Relaxed structures: Fm-3m KCl(100) on I-42d CuAlTe2(001)

2 cells of KCl(100) on 1 of CuAlTe2(001), with [010] along [100]; the film is strained by −3.6% and −3.6% in the plane and +0.8% along its normal. The learned potential PET-MAD placed the film on the substrate, for up to three pairs of terminations. DFT then relaxed up to 6 Å on each side of the interface, with the rest of the substrate held and the rest of the film rigid, and the same atoms of each slab alone.

The interface (7 Al, 12 Cl, 7 Cu, 12 K and 14 Te atoms), relaxed in r2SCAN+rVV10:
52
Lattice="6.0173 0 0 0 6.0173 0 0 0 53.76" pbc="T T F"
Te 4.414 4.869 6.631
Cu 3.63 3.642 8.629
Al 5.474 5.573 8.724
Te 4.419 1.603 9.993
Te 1.518 4.511 9.95
Cu 2.993 6.016 11.449
Al 0.026 3.001 11.497
Te 1.504 1.451 12.979
Te 4.513 4.566 12.979
Cu 0 0 14.474
Al 3.009 3.009 14.474
Te 4.566 1.504 15.969
Te 1.451 4.513 15.969
Al 3.009 0 17.464
Cu 0 3.009 17.464
Te 1.504 1.558 18.959
Te 4.513 4.459 18.959
Al 0 0 20.454
Cu 3.009 3.009 20.454
Te 4.459 1.504 21.949
Te 1.558 4.513 21.949
Al 0.008 2.976 23.432
Cu 3.018 0.012 23.469
Te 4.606 4.599 24.933
Te 1.518 1.481 24.985
Al 2.574 3.544 26.227
Cu 0.61 5.41 26.295
Te 1.823 4.611 28.306
Cl 0.397 0.051 31.41
K 3.411 0.077 31.413
K 0.37 3.053 31.396
Cl 3.384 3.08 31.414
K 0.392 0.044 34.54
Cl 3.401 0.05 34.543
Cl 0.383 3.052 34.537
K 3.391 3.059 34.542
Cl 0.387 0.042 37.684
K 3.395 0.042 37.684
K 0.387 3.051 37.684
Cl 3.395 3.051 37.684
K 0.387 0.042 40.829
Cl 3.395 0.042 40.829
Cl 0.387 3.051 40.829
K 3.395 3.051 40.829
Cl 0.394 0.048 43.974
K 3.405 0.049 43.974
K 0.396 3.057 43.974
Cl 3.403 3.057 43.974
K 0.39 0.047 47.094
Cl 3.399 0.047 47.118
Cl 0.39 3.056 47.118
K 3.399 3.056 47.094

The strained slab of Fm-3m KCl(100) alone (12 Cl and 12 K atoms), relaxed in r2SCAN+rVV10:
24
Lattice="6.0173 0 0 0 6.0173 0 0 0 28.8" pbc="T T F"
Cl 0.391 0.033 6.542
Cl 3.408 3.047 6.54
K 3.398 0.038 6.582
K 0.401 3.043 6.551
K 0.389 0.032 9.687
Cl 3.399 0.035 9.689
Cl 0.39 3.043 9.678
K 3.395 3.045 9.678
Cl 0.386 0.031 12.826
K 3.394 0.031 12.826
K 0.386 3.04 12.826
Cl 3.394 3.04 12.826
K 0.386 0.031 15.971
Cl 3.394 0.031 15.971
Cl 0.386 3.04 15.971
K 3.394 3.04 15.971
Cl 0.393 0.037 19.116
K 3.403 0.038 19.116
K 0.395 3.046 19.116
Cl 3.402 3.046 19.116
K 0.389 0.036 22.236
K 3.397 3.044 22.236
Cl 3.398 0.036 22.26
Cl 0.389 3.045 22.26
